Relaxed structures from a DFT study of these cases:
- H2 adsorbed on methylated amorphous SiO2 (a model of SiOCH), with 2.8 Si-CH3 and 1.4 OH per nm², carrying the product of O-H* + Ru(EtCp)(dmpd) → O-Ru(EtCp)* + Hdmpd
- the reaction Ru(EtCp)* + H2 → RuH* + EtCpH on methylated amorphous SiO2 (a model of SiOCH), with 2.8 Si-CH3 and 1.4 OH per nm², carrying the product of O-H* + Ru(EtCp)(dmpd) → O-Ru(EtCp)* + Hdmpd
- the reaction Ru(EtCp)* + H2 → RuH(EtCp)* + H* (with that H on an atom that held the fragment) on methylated amorphous SiO2 (a model of SiOCH), with 2.8 Si-CH3 and 1.4 OH per nm², carrying the product of O-H* + Ru(EtCp)(dmpd) → O-Ru(EtCp)* + Hdmpd

They can include metastable forms and reference structures, such as a clean host or a free molecule. Learned potentials proposed many of the starting structures, and made any amorphous part.

A slab (C11H30O56RuSi29), relaxed in r2SCAN+rVV10 with the first 34 atoms held:
127
Lattice="12.0481 0 0 -0.1842 12.0409 0 0 0 30" pbc="T T F"
H 6.495 8.504 6
H 1.397 2.37 6.221
H 5.891 4.253 6.189
H 11.44 11.547 6.235
O 0.269 11.591 6.618
O 0.771 2.226 6.933
O 8.161 3.645 7.092
H 10.633 4.226 7.212
Si 6.606 3.958 7.436
Si 6.571 8.685 7.449
Si 0.771 0.764 7.654
O 7.192 10.182 7.744
H 2.94 4.14 7.884
Si 9.444 3.98 8.027
O 5.941 2.668 8.148
O 7.549 7.546 8.092
O 5.076 8.57 8.086
O 2.237 0.405 8.21
O 6.488 5.182 8.481
O 9.145 0.083 8.704
O 11.695 0.874 8.784
O 9.067 5.368 8.81
O 3.884 10.753 8.875
O 9.703 2.679 8.951
Si 7.654 6.183 8.968
Si 7.948 10.878 9.001
Si 3.326 0.06 9.346
Si 10.2 1.178 9.301
Si 4.285 9.267 9.312
O 8.806 9.659 9.647
O 2.968 8.441 9.835
O 6.863 11.426 10.101
O 5.329 9.28 10.562
O 2.308 11.819 10.685
Si 3.017 4.299 9.331
O 3.01 5.894 9.466
O 4.471 1.166 9.663
Si 5.368 2.515 9.67
O 4.387 3.749 9.988
O 1.809 3.602 10.161
O 7.302 6.466 10.514
Si 2.847 7.022 10.579
O 6.533 2.63 10.812
O 10.318 1.082 10.902
Si 9.199 9.488 11.218
O 1.406 6.783 11.293
O 11.728 3.246 11.53
O 10.669 10.042 11.506
O 4.133 7.031 11.583
Si 1.295 3.309 11.67
O 9.021 7.969 11.717
Si 7.089 11.473 11.714
Si 10.461 2.326 11.929
O 9.04 3.161 11.854
Si 7.678 7.09 11.947
Si 4.975 8.395 11.914
Si 7.581 2.42 12.037
Si 1.999 0.294 12.129
O 7.927 0.852 12.062
O 8.162 10.348 12.099
O 1.981 1.931 12.227
O 0.306 11.852 12.325
O 6.413 7.96 12.517
O 1.668 4.566 12.663
O 5.855 11.275 12.741
Si 1.146 6.117 12.756
Si 11.423 10.636 12.807
O 3.992 9.239 12.875
O 8.002 5.954 13.023
O 2.734 11.598 13.247
O 0.294 9.389 13.287
O 10.744 1.832 13.417
O 11.686 6.13 13.365
O 7.079 2.77 13.54
O 1.918 7.168 13.744
H 9.251 3.885 13.79
O 10.42 11.269 13.92
Si 3.36 10.271 13.952
Si 1.133 8.487 14.337
Si 5.965 11.263 14.404
Si 10.352 0.743 14.566
Si 8.488 5.784 14.568
O 9.17 4.301 14.658
H 7.071 9.133 14.693
H 8.275 10.416 14.727
O 8.77 1.013 14.836
O 6.214 0.745 14.924
Si 7.388 1.87 14.909
Si 11.272 6.514 14.932
O 9.683 6.844 14.935
O 2.29 9.472 14.885
O 4.524 10.738 14.949
H 3.508 1.158 15.05
C 7.272 10.146 15.045
H 1.744 3.182 15.287
H 6.209 5.486 15.406
O 0.045 7.882 15.372
C 7.078 6.069 15.711
H 6.802 7.125 15.682
H 11.444 4.205 15.797
O 11.201 0.983 15.87
C 2.965 1.417 15.943
C 2.043 2.517 16.084
C 11.779 5.194 16.109
H 7.236 10.146 16.138
H 0.819 5.198 16.209
H 0.332 11.032 16.206
Ru 1.038 0.676 16.463
C 7.222 2.782 16.493
H 6.323 3.398 16.512
H 1.136 11.022 16.51
H 8.088 3.399 16.716
H 7.325 5.817 16.742
H 11.362 5.401 17.098
C 3.075 0.767 17.204
H 7.119 2.027 17.277
C 1.553 2.504 17.412
H 3.5 11.938 17.397
H 0.801 3.161 17.824
C 2.164 1.386 18.114
H 1.397 10.962 19.293
C 1.929 1.043 19.548
H 3.061 11.364 19.725
H 0.897 1.305 19.802
C 2.017 11.627 19.897
H 2.566 1.694 20.161
H 1.797 11.437 20.948

A slab (C11H28O56RuSi29), relaxed in r2SCAN+rVV10 with the first 34 atoms held:
125
Lattice="12.0481 0 0 -0.1842 12.0409 0 0 0 30" pbc="T T F"
H 6.495 8.504 6
H 1.397 2.37 6.221
H 5.891 4.253 6.189
H 11.44 11.547 6.235
O 0.269 11.591 6.618
O 0.771 2.226 6.933
O 8.161 3.645 7.092
H 10.633 4.226 7.212
Si 6.606 3.958 7.436
Si 6.571 8.685 7.449
Si 0.771 0.764 7.654
O 7.192 10.182 7.744
H 2.94 4.14 7.884
Si 9.444 3.98 8.027
O 5.941 2.668 8.148
O 7.549 7.546 8.092
O 5.076 8.57 8.086
O 2.237 0.405 8.21
O 6.488 5.182 8.481
O 9.145 0.083 8.704
O 11.695 0.874 8.784
O 9.067 5.368 8.81
O 3.884 10.753 8.875
O 9.703 2.679 8.951
Si 7.654 6.183 8.968
Si 7.948 10.878 9.001
Si 3.326 0.06 9.346
Si 10.2 1.178 9.301
Si 4.285 9.267 9.312
O 8.806 9.659 9.647
O 2.968 8.441 9.835
O 6.863 11.426 10.101
O 5.329 9.28 10.562
O 2.308 11.819 10.685
Si 3.017 4.3 9.332
O 3.012 5.895 9.465
O 4.472 1.165 9.662
Si 5.369 2.514 9.672
O 4.386 3.747 9.989
O 1.807 3.609 10.165
O 7.3 6.467 10.513
Si 2.85 7.023 10.58
O 6.532 2.624 10.82
O 10.321 1.084 10.903
Si 9.203 9.479 11.212
O 1.41 6.79 11.293
O 11.726 3.252 11.539
O 10.68 10.027 11.474
O 4.137 7.028 11.581
Si 1.294 3.318 11.676
O 9.019 7.964 11.719
Si 7.095 11.465 11.714
Si 10.464 2.327 11.932
O 9.04 3.154 11.865
Si 7.673 7.089 11.949
Si 4.971 8.397 11.914
Si 7.582 2.41 12.044
Si 2 0.3 12.128
O 7.933 0.843 12.068
O 8.173 10.345 12.096
O 1.978 1.936 12.223
O 0.306 11.852 12.317
O 6.409 7.964 12.518
O 1.665 4.577 12.665
O 5.862 11.262 12.74
Si 1.141 6.129 12.757
Si 11.43 10.622 12.776
O 3.974 9.241 12.863
O 7.987 5.948 13.023
O 11.674 6.151 13.343
O 0.301 9.381 13.258
O 2.733 11.614 13.253
O 10.753 1.823 13.421
O 7.088 2.751 13.553
H 9.246 3.883 13.78
O 1.911 7.173 13.754
Si 3.351 10.274 13.944
O 10.395 11.243 13.868
Si 1.122 8.498 14.338
Si 5.971 11.238 14.402
Si 10.353 0.699 14.526
O 9.177 4.297 14.65
Si 8.481 5.775 14.566
H 7.068 9.102 14.696
H 8.276 10.38 14.735
O 6.236 0.716 14.932
O 8.795 1.003 14.859
Si 7.399 1.85 14.921
Si 11.261 6.526 14.914
O 9.669 6.843 14.928
O 2.269 9.498 14.882
O 4.525 10.72 14.937
C 7.269 10.115 15.048
H 3.321 0.944 15.282
H 2.289 3.434 15.383
H 6.22 5.422 15.426
O 0.019 7.9 15.358
H 11.536 4.202 15.727
C 7.072 6.04 15.713
H 6.76 7.085 15.666
O 11.272 0.841 15.824
C 11.808 5.202 16.065
H 7.227 10.117 16.14
C 2.907 1.421 16.156
C 2.362 2.745 16.212
H 0.847 5.262 16.161
C 7.228 2.755 16.507
H 6.292 3.312 16.551
Ru 0.872 1.356 16.678
H 8.059 3.426 16.706
H 7.332 5.816 16.748
H 2.9 10.809 17.018
H 11.383 5.357 17.06
H 7.195 1.997 17.294
H 5.143 11.872 17.43
C 2.783 0.822 17.454
C 1.908 2.968 17.555
C 3.05 11.499 17.849
H 1.411 3.853 17.92
C 2.176 1.791 18.31
C 4.528 11.503 18.252
H 4.861 10.495 18.505
H 2.433 11.143 18.68
H 4.881 0.106 19.118
H 1.9 1.623 19.341

A slab (C11H30O56RuSi29), relaxed in r2SCAN+rVV10 with the first 34 atoms held:
127
Lattice="12.0481 0 0 -0.1842 12.0409 0 0 0 30" pbc="T T F"
H 6.495 8.504 6
H 1.397 2.37 6.221
H 5.891 4.253 6.189
H 11.44 11.547 6.235
O 0.269 11.591 6.618
O 0.771 2.226 6.933
O 8.161 3.645 7.092
H 10.633 4.226 7.212
Si 6.606 3.958 7.436
Si 6.571 8.685 7.449
Si 0.771 0.764 7.654
O 7.192 10.182 7.744
H 2.94 4.14 7.884
Si 9.444 3.98 8.027
O 5.941 2.668 8.148
O 7.549 7.546 8.092
O 5.076 8.57 8.086
O 2.237 0.405 8.21
O 6.488 5.182 8.481
O 9.145 0.083 8.704
O 11.695 0.874 8.784
O 9.067 5.368 8.81
O 3.884 10.753 8.875
O 9.703 2.679 8.951
Si 7.654 6.183 8.968
Si 7.948 10.878 9.001
Si 3.326 0.06 9.346
Si 10.2 1.178 9.301
Si 4.285 9.267 9.312
O 8.806 9.659 9.647
O 2.968 8.441 9.835
O 6.863 11.426 10.101
O 5.329 9.28 10.562
O 2.308 11.819 10.685
Si 3.017 4.302 9.329
O 3.021 5.897 9.467
O 4.474 1.163 9.663
Si 5.368 2.514 9.671
O 4.38 3.742 9.991
O 1.795 3.615 10.147
O 7.306 6.465 10.516
Si 2.851 7.024 10.581
O 6.535 2.631 10.814
O 10.324 1.085 10.903
Si 9.205 9.486 11.213
O 1.408 6.785 11.29
O 11.725 3.253 11.545
O 10.681 10.037 11.476
O 4.133 7.036 11.588
Si 1.294 3.319 11.659
O 9.025 7.97 11.717
Si 7.093 11.469 11.715
Si 10.466 2.321 11.939
O 9.043 3.153 11.875
Si 7.68 7.094 11.949
Si 4.973 8.402 11.918
Si 7.58 2.413 12.041
Si 2.005 0.298 12.129
O 7.933 0.848 12.057
O 8.169 10.346 12.096
O 1.977 1.935 12.198
O 0.316 11.842 12.34
O 6.412 7.964 12.517
O 1.681 4.571 12.651
Si 1.156 6.121 12.755
Si 11.424 10.618 12.789
O 5.864 11.277 12.75
O 3.987 9.254 12.87
O 8.008 5.965 13.032
O 0.277 9.363 13.275
O 2.745 11.627 13.255
O 10.761 1.811 13.425
O 11.699 6.126 13.368
O 7.075 2.755 13.545
O 1.929 7.176 13.739
H 9.224 3.883 13.753
Si 3.359 10.29 13.948
O 10.388 11.238 13.876
Si 1.132 8.488 14.334
Si 5.967 11.257 14.414
Si 10.346 0.696 14.547
O 9.182 4.289 14.63
Si 8.505 5.775 14.571
H 0.916 2.086 14.664
H 7.053 9.12 14.707
H 8.272 10.388 14.724
O 8.774 0.995 14.825
O 6.218 0.736 14.948
Si 7.394 1.857 14.913
Si 11.298 6.498 14.941
O 2.269 9.504 14.87
H 1.652 2.357 15.015
O 9.707 6.82 14.959
O 4.525 10.729 14.954
C 7.269 10.132 15.052
H 6.233 5.459 15.419
O 0.063 7.87 15.381
C 7.098 6.052 15.72
H 6.812 7.105 15.689
H 11.378 4.204 15.842
O 11.208 0.831 15.867
H 0.867 5.061 16.065
C 11.827 5.164 16.094
H 7.242 10.138 16.145
Ru 0.983 1.504 16.347
C 7.26 2.771 16.499
H 6.359 3.382 16.541
H 3.589 0.299 16.557
H 8.125 3.397 16.698
H 7.351 5.806 16.752
H 3.427 2.968 16.906
H 1.738 10.31 17.035
C 2.84 0.823 17.133
H 11.548 5.419 17.119
H 7.185 2.017 17.287
C 2.764 2.231 17.332
H 11.308 10.798 17.278
C 1.75 0.199 17.858
C 1.321 10.771 17.932
C 1.594 2.503 18.103
H 11.795 9.299 18.085
C -0.145 10.384 18.094
H 1.237 3.481 18.387
C 0.99 1.241 18.462
H 1.909 10.38 18.773
H 0.082 1.12 19.03
H 11.492 10.754 19.035

A slab (C11H30O56RuSi29), relaxed in r2SCAN+rVV10 with the first 34 atoms held:
127
Lattice="12.0481 0 0 -0.1842 12.0409 0 0 0 30" pbc="T T F"
H 6.495 8.504 6
H 1.397 2.37 6.221
H 5.891 4.253 6.189
H 11.44 11.547 6.235
O 0.269 11.591 6.618
O 0.771 2.226 6.933
O 8.161 3.645 7.092
H 10.633 4.226 7.212
Si 6.606 3.958 7.436
Si 6.571 8.685 7.449
Si 0.771 0.764 7.654
O 7.192 10.182 7.744
H 2.94 4.14 7.884
Si 9.444 3.98 8.027
O 5.941 2.668 8.148
O 7.549 7.546 8.092
O 5.076 8.57 8.086
O 2.237 0.405 8.21
O 6.488 5.182 8.481
O 9.145 0.083 8.704
O 11.695 0.874 8.784
O 9.067 5.368 8.81
O 3.884 10.753 8.875
O 9.703 2.679 8.951
Si 7.654 6.183 8.968
Si 7.948 10.878 9.001
Si 3.326 0.06 9.346
Si 10.2 1.178 9.301
Si 4.285 9.267 9.312
O 8.806 9.659 9.647
O 2.968 8.441 9.835
O 6.863 11.426 10.101
O 5.329 9.28 10.562
O 2.308 11.819 10.685
Si 3.018 4.299 9.331
O 3.009 5.894 9.467
O 4.471 1.166 9.663
Si 5.369 2.515 9.671
O 4.387 3.749 9.988
O 1.81 3.601 10.161
O 7.301 6.466 10.513
Si 2.847 7.023 10.58
O 6.533 2.629 10.815
O 10.318 1.081 10.902
Si 9.198 9.487 11.218
O 1.406 6.783 11.294
O 11.729 3.246 11.529
O 10.668 10.041 11.506
O 4.134 7.031 11.582
Si 1.295 3.309 11.67
O 9.02 7.968 11.717
Si 7.09 11.473 11.714
Si 10.461 2.326 11.929
O 9.04 3.16 11.855
Si 7.677 7.09 11.946
Si 4.975 8.395 11.915
Si 7.582 2.419 12.039
Si 1.999 0.294 12.129
O 7.929 0.851 12.064
O 8.161 10.347 12.099
O 1.982 1.931 12.229
O 0.304 11.855 12.321
O 6.412 7.96 12.517
O 1.666 4.566 12.663
O 5.855 11.277 12.741
Si 1.144 6.118 12.758
Si 11.424 10.637 12.806
O 3.994 9.24 12.876
O 7.998 5.95 13.019
O 2.732 11.596 13.245
O 0.299 9.392 13.283
O 10.747 1.833 13.417
O 11.685 6.13 13.367
O 7.083 2.768 13.543
O 1.917 7.167 13.745
H 9.256 3.886 13.79
O 10.422 11.27 13.92
Si 3.361 10.272 13.953
Si 1.133 8.489 14.335
Si 5.967 11.261 14.405
Si 10.359 0.744 14.568
Si 8.486 5.785 14.564
O 9.177 4.306 14.656
H 7.074 9.129 14.687
H 8.276 10.414 14.729
O 8.778 1.015 14.842
O 6.221 0.742 14.927
Si 7.393 1.868 14.912
Si 11.265 6.522 14.931
O 9.676 6.853 14.927
O 2.29 9.473 14.885
O 4.524 10.739 14.95
H 3.492 1.236 14.956
C 7.272 10.141 15.044
H 1.699 3.23 15.242
H 6.218 5.455 15.415
O 0.039 7.89 15.368
C 7.075 6.062 15.707
H 6.776 7.111 15.661
H 11.441 4.217 15.807
O 11.215 0.982 15.868
C 2.969 1.487 15.864
C 2.031 2.57 16.03
C 11.764 5.21 16.12
H 7.234 10.136 16.136
H 0.802 5.223 16.239
H 0.38 11.06 16.194
Ru 1.068 0.713 16.433
C 7.221 2.777 16.498
H 6.298 3.356 16.531
H 1.19 11.063 16.48
H 8.065 3.429 16.706
H 7.329 5.832 16.742
C 3.125 0.838 17.121
H 11.328 5.419 17.101
H 7.163 2.02 17.284
H 3.568 12.02 17.295
C 1.577 2.546 17.371
H 0.826 3.189 17.806
C 2.228 1.441 18.055
H 1.559 11.003 19.241
C 2.04 1.092 19.494
H 3.222 11.448 19.63
H 1.01 1.327 19.777
C 2.176 11.682 19.831
H 2.678 1.758 20.091
H 1.989 11.483 20.887

A slab (C11H28O56RuSi29), relaxed in r2SCAN+rVV10 with the first 34 atoms held:
125
Lattice="12.0481 0 0 -0.1842 12.0409 0 0 0 30" pbc="T T F"
H 6.495 8.504 6
H 1.397 2.37 6.221
H 5.891 4.253 6.189
H 11.44 11.547 6.235
O 0.269 11.591 6.618
O 0.771 2.226 6.933
O 8.161 3.645 7.092
H 10.633 4.226 7.212
Si 6.606 3.958 7.436
Si 6.571 8.685 7.449
Si 0.771 0.764 7.654
O 7.192 10.182 7.744
H 2.94 4.14 7.884
Si 9.444 3.98 8.027
O 5.941 2.668 8.148
O 7.549 7.546 8.092
O 5.076 8.57 8.086
O 2.237 0.405 8.21
O 6.488 5.182 8.481
O 9.145 0.083 8.704
O 11.695 0.874 8.784
O 9.067 5.368 8.81
O 3.884 10.753 8.875
O 9.703 2.679 8.951
Si 7.654 6.183 8.968
Si 7.948 10.878 9.001
Si 3.326 0.06 9.346
Si 10.2 1.178 9.301
Si 4.285 9.267 9.312
O 8.806 9.659 9.647
O 2.968 8.441 9.835
O 6.863 11.426 10.101
O 5.329 9.28 10.562
O 2.308 11.819 10.685
Si 3.016 4.3 9.332
O 3.01 5.895 9.466
O 4.472 1.165 9.662
Si 5.368 2.515 9.671
O 4.386 3.747 9.989
O 1.806 3.608 10.163
O 7.302 6.466 10.514
Si 2.85 7.023 10.58
O 6.532 2.625 10.818
O 10.322 1.084 10.903
Si 9.205 9.48 11.212
O 1.411 6.791 11.295
O 11.726 3.254 11.541
O 10.684 10.026 11.472
O 4.138 7.028 11.58
Si 1.295 3.318 11.675
O 9.02 7.965 11.719
Si 7.096 11.465 11.714
Si 10.464 2.328 11.931
O 9.039 3.156 11.863
Si 7.675 7.09 11.949
Si 4.972 8.397 11.914
Si 7.581 2.412 12.042
Si 2.002 0.3 12.13
O 7.931 0.845 12.067
O 8.176 10.347 12.095
O 1.976 1.935 12.222
O 0.31 11.847 12.323
O 6.41 7.964 12.518
O 1.67 4.577 12.663
O 5.864 11.259 12.74
Si 1.146 6.129 12.759
Si 11.431 10.618 12.777
O 3.974 9.241 12.863
O 7.995 5.952 13.025
O 11.68 6.148 13.349
O 0.295 9.375 13.266
O 2.738 11.616 13.255
O 10.749 1.821 13.419
O 7.087 2.754 13.55
H 9.241 3.881 13.776
O 1.916 7.174 13.755
Si 3.352 10.275 13.944
O 10.391 11.24 13.864
Si 1.124 8.495 14.342
Si 5.971 11.24 14.404
Si 10.346 0.696 14.52
O 9.18 4.294 14.647
Si 8.488 5.774 14.569
H 7.066 9.105 14.7
H 8.278 10.38 14.724
O 6.229 0.72 14.928
O 8.788 1 14.854
Si 7.394 1.852 14.917
Si 11.271 6.516 14.922
O 9.68 6.835 14.94
O 2.267 9.501 14.883
O 4.528 10.715 14.938
C 7.273 10.119 15.046
H 3.373 0.889 15.426
H 6.223 5.428 15.421
O 0.029 7.89 15.368
H 2.428 3.413 15.522
H 11.544 4.189 15.721
C 7.076 6.042 15.712
H 6.768 7.089 15.664
O 11.264 0.837 15.818
C 11.821 5.186 16.066
H 7.241 10.124 16.139
H 0.86 5.239 16.161
C 2.923 1.363 16.284
C 2.427 2.704 16.338
C 7.229 2.759 16.502
H 6.298 3.325 16.544
Ru 0.855 1.358 16.681
H 8.065 3.422 16.702
H 7.331 5.818 16.748
H 3.085 10.82 17.011
H 11.397 5.335 17.062
H 7.187 2.002 17.29
C 2.693 0.738 17.555
C 1.896 2.917 17.651
C 2.854 11.373 17.922
H 1.407 3.812 18.002
H 0.849 10.583 18.118
C 2.063 1.711 18.393
H 3.782 11.395 18.509
C 1.766 10.649 18.707
H 2.084 9.635 18.954
H 1.705 1.541 19.397
H 1.53 11.159 19.643

A slab (C4H20O56RuSi29), relaxed in r2SCAN+rVV10 with the first 34 atoms held:
110
Lattice="12.0481 0 0 -0.1842 12.0409 0 0 0 30" pbc="T T F"
H 6.495 8.504 6
H 1.397 2.37 6.221
H 5.891 4.253 6.189
H 11.44 11.547 6.235
O 0.269 11.591 6.618
O 0.771 2.226 6.933
O 8.161 3.645 7.092
H 10.633 4.226 7.212
Si 6.606 3.958 7.436
Si 6.571 8.685 7.449
Si 0.771 0.764 7.654
O 7.192 10.182 7.744
H 2.94 4.14 7.884
Si 9.444 3.98 8.027
O 5.941 2.668 8.148
O 7.549 7.546 8.092
O 5.076 8.57 8.086
O 2.237 0.405 8.21
O 6.488 5.182 8.481
O 9.145 0.083 8.704
O 11.695 0.874 8.784
O 9.067 5.368 8.81
O 3.884 10.753 8.875
O 9.703 2.679 8.951
Si 7.654 6.183 8.968
Si 7.948 10.878 9.001
Si 3.326 0.06 9.346
Si 10.2 1.178 9.301
Si 4.285 9.267 9.312
O 8.806 9.659 9.647
O 2.968 8.441 9.835
O 6.863 11.426 10.101
O 5.329 9.28 10.562
O 2.308 11.819 10.685
Si 3.027 4.298 9.341
O 3.045 5.897 9.439
O 4.454 1.173 9.649
Si 5.358 2.512 9.668
O 4.411 3.768 9.973
O 1.869 3.609 10.246
O 7.31 6.438 10.524
Si 2.867 7.016 10.558
O 10.305 1.109 10.895
O 6.456 2.571 10.868
O 1.408 6.747 11.222
Si 9.19 9.481 11.224
O 11.641 3.369 11.251
O 4.125 7.041 11.59
O 10.649 10.024 11.576
Si 10.374 2.488 11.738
O 8.93 3.244 11.661
Si 1.173 3.33 11.689
O 9.016 7.959 11.703
Si 7.1 11.486 11.715
Si 4.976 8.404 11.925
Si 7.565 2.41 12.038
Si 7.684 7.076 11.954
Si 1.985 0.26 12.14
O 7.971 0.854 12.07
O 8.146 10.337 12.097
O 1.83 1.913 12.3
O 0.306 11.788 12.285
O 6.411 7.941 12.511
O 1.555 4.596 12.716
Si 1.104 6.194 12.709
O 5.869 11.311 12.744
O 4.021 9.26 12.902
Si 11.383 10.66 12.871
O 8.043 5.983 13.066
O 10.664 2.106 13.255
O 11.63 6.265 13.259
O 2.726 11.6 13.262
O 0.164 9.417 13.491
O 7.222 2.755 13.586
O 1.9 7.238 13.669
H 9.137 3.831 13.847
O 10.419 11.46 13.909
Si 3.386 10.295 13.985
Ru 0.686 2.98 14.192
Si 1.128 8.496 14.41
Si 6.034 11.238 14.406
Si 10.58 0.981 14.468
H 7.199 9.087 14.527
Si 8.512 5.792 14.616
O 9.2 4.309 14.681
H 8.32 10.426 14.787
Si 11.327 6.435 14.886
O 2.306 9.486 14.901
O 4.564 10.796 14.947
O 6.493 0.678 14.959
O 9.069 1.23 15.033
Si 7.568 1.889 14.985
H 2.034 3.173 14.952
H 11.48 4.018 15.043
O 9.753 6.779 15.045
C 7.314 10.063 14.995
O 11.893 1.399 15.265
H 6.235 5.495 15.447
O 0.144 7.723 15.452
H 0.996 4.88 15.72
C 11.955 4.855 15.666
C 7.095 6.099 15.737
H 6.805 7.15 15.672
H 7.204 9.949 16.077
C 7.226 2.81 16.533
H 6.267 3.327 16.49
H 11.586 4.632 16.668
H 8.008 3.517 16.793
H 7.336 5.885 16.779
H 7.157 2.065 17.329

A slab (C4H20O56RuSi29), relaxed in r2SCAN+rVV10 with the first 34 atoms held:
110
Lattice="12.0481 0 0 -0.1842 12.0409 0 0 0 30" pbc="T T F"
H 6.495 8.504 6
H 1.397 2.37 6.221
H 5.891 4.253 6.189
H 11.44 11.547 6.236
O 0.269 11.59 6.618
O 0.771 2.226 6.933
O 8.161 3.645 7.092
H 10.634 4.226 7.212
Si 6.606 3.958 7.436
Si 6.571 8.685 7.449
Si 0.771 0.764 7.654
O 7.192 10.182 7.744
H 2.94 4.14 7.884
Si 9.444 3.98 8.027
O 5.941 2.668 8.148
O 7.549 7.546 8.092
O 5.076 8.57 8.086
O 2.237 0.405 8.21
O 6.488 5.182 8.481
O 9.145 0.083 8.704
O 11.695 0.874 8.784
O 9.067 5.368 8.81
O 3.884 10.753 8.875
O 9.703 2.679 8.951
Si 7.654 6.183 8.968
Si 7.948 10.878 9.001
Si 3.326 0.06 9.347
Si 10.2 1.178 9.301
Si 4.285 9.267 9.312
O 8.806 9.659 9.647
O 2.968 8.441 9.835
O 6.863 11.426 10.101
O 5.329 9.28 10.562
O 2.308 11.819 10.685
Si 3.02 4.293 9.327
O 3.017 5.889 9.457
O 4.472 1.164 9.66
Si 5.366 2.513 9.669
O 4.387 3.747 9.99
O 1.808 3.582 10.137
O 7.305 6.46 10.517
Si 2.851 7.019 10.567
O 6.532 2.622 10.808
O 10.326 1.096 10.904
Si 9.196 9.487 11.219
O 1.396 6.785 11.254
O 11.722 3.282 11.509
O 10.664 10.037 11.528
Si 1.294 3.303 11.65
O 4.13 7.027 11.577
O 9.016 7.969 11.715
Si 7.084 11.469 11.717
Si 10.46 2.359 11.908
O 9.026 3.167 11.858
Si 7.671 7.096 11.948
Si 4.963 8.398 11.916
Si 7.57 2.409 12.036
Si 2.001 0.277 12.138
O 7.934 0.846 12.059
O 8.158 10.345 12.099
O 1.942 1.914 12.208
O 0.321 11.795 12.355
O 6.402 7.96 12.515
O 1.695 4.568 12.617
Si 1.156 6.11 12.713
O 5.852 11.273 12.742
Si 11.409 10.609 12.845
O 3.971 9.239 12.867
O 8.008 5.977 13.038
O 11.69 6.088 13.318
O 2.737 11.601 13.263
O 10.769 1.874 13.405
O 0.188 9.327 13.388
O 7.064 2.759 13.535
H 9.149 3.867 13.728
O 1.919 7.162 13.7
O 10.403 11.29 13.934
Si 3.349 10.265 13.964
Si 1.126 8.441 14.369
Si 5.958 11.247 14.41
Si 10.343 0.763 14.533
O 9.138 4.265 14.609
Si 8.481 5.764 14.579
H 7.091 9.127 14.668
H 8.278 10.424 14.742
O 8.78 1.044 14.83
O 6.224 0.727 14.928
Si 7.372 1.87 14.914
Si 11.309 6.402 14.897
O 2.261 9.465 14.877
O 9.733 6.745 14.993
C 7.275 10.135 15.041
O 4.528 10.701 14.95
H 6.208 5.501 15.432
O 0.114 7.71 15.415
H 0.856 4.685 15.6
Ru 0.038 2.82 15.709
C 7.089 6.07 15.73
H 6.828 7.13 15.704
O 11.286 1.063 15.798
H 10.975 4.128 15.884
C 11.867 4.946 15.965
H 7.224 10.115 16.133
C 7.211 2.779 16.497
H 6.301 3.378 16.53
H 8.068 3.409 16.716
H 7.338 5.816 16.761
H 11.954 5.263 17.007
H 0.509 2.84 17.18
H 7.132 2.022 17.281

A slab (C4H20O56RuSi29, net moment 2 μB), relaxed in r2SCAN+rVV10 with the first 34 atoms held:
110
Lattice="12.0481 0 0 -0.1842 12.0409 0 0 0 30" pbc="T T F"
H 6.495 8.504 6
H 1.397 2.37 6.221
H 5.891 4.253 6.189
H 11.44 11.547 6.236
O 0.269 11.59 6.618
O 0.771 2.226 6.933
O 8.161 3.645 7.092
H 10.634 4.226 7.212
Si 6.606 3.958 7.436
Si 6.571 8.685 7.449
Si 0.771 0.764 7.654
O 7.192 10.182 7.744
H 2.94 4.14 7.884
Si 9.444 3.98 8.027
O 5.941 2.668 8.148
O 7.549 7.546 8.092
O 5.076 8.57 8.086
O 2.237 0.405 8.21
O 6.488 5.182 8.481
O 9.145 0.083 8.704
O 11.695 0.874 8.784
O 9.067 5.368 8.81
O 3.884 10.753 8.875
O 9.703 2.679 8.951
Si 7.654 6.183 8.968
Si 7.948 10.878 9.001
Si 3.326 0.06 9.347
Si 10.2 1.178 9.301
Si 4.285 9.267 9.312
O 8.806 9.659 9.647
O 2.968 8.441 9.835
O 6.863 11.426 10.101
O 5.329 9.28 10.562
O 2.308 11.819 10.685
Si 3.004 4.304 9.33
O 2.992 5.898 9.476
O 4.471 1.167 9.663
Si 5.359 2.522 9.669
O 4.373 3.752 9.984
O 1.791 3.608 10.152
O 7.317 6.462 10.519
Si 2.844 7.029 10.589
O 6.521 2.657 10.814
O 10.321 1.085 10.9
Si 9.204 9.495 11.216
O 1.406 6.803 11.314
O 11.724 3.264 11.546
O 10.678 10.047 11.491
O 4.134 7.034 11.587
Si 1.296 3.318 11.669
O 9.022 7.98 11.728
Si 7.09 11.478 11.714
O 9.036 3.175 11.837
Si 10.455 2.339 11.911
Si 4.974 8.401 11.921
O 7.915 0.869 12.037
Si 7.576 2.434 12.027
Si 7.686 7.089 11.954
Si 2.011 0.302 12.133
O 8.18 10.369 12.098
O 1.976 1.938 12.209
O 0.317 11.853 12.329
O 6.413 7.95 12.52
O 1.679 4.577 12.654
O 5.866 11.269 12.745
Si 1.164 6.125 12.774
Si 11.446 10.622 12.792
O 3.984 9.25 12.872
O 8.04 5.95 13.027
O 0.306 9.363 13.25
O 2.748 11.623 13.252
O 10.713 1.826 13.401
O 11.707 6.113 13.406
O 7.11 2.79 13.545
H 9.262 3.841 13.733
O 1.928 7.173 13.769
O 10.444 11.238 13.92
Si 3.364 10.293 13.956
Si 1.147 8.509 14.338
Si 5.961 11.263 14.413
Si 10.316 0.698 14.523
O 9.337 4.287 14.59
Si 8.544 5.739 14.559
O 8.725 0.928 14.747
H 8.268 10.363 14.701
H 7.015 9.127 14.782
O 6.179 0.757 14.906
Si 7.381 1.838 14.888
O 2.273 9.516 14.882
Si 11.297 6.547 14.953
O 9.702 6.819 14.979
O 4.536 10.716 14.953
C 7.268 10.151 15.067
H 6.294 5.29 15.407
O 0.048 7.917 15.373
H 6.783 6.968 15.65
C 7.125 5.931 15.703
O 11.144 1.042 15.837
H 0.558 4.566 15.761
Ru 11.531 2.973 15.966
C 11.84 5.276 16.204
H 7.271 10.208 16.158
C 7.333 2.719 16.496
H 6.405 3.274 16.63
H 0.806 2.664 16.736
H 8.179 3.383 16.653
H 10.974 4.765 16.694
H 7.382 5.72 16.741
H 0.336 5.748 17.025
H 7.365 1.942 17.263
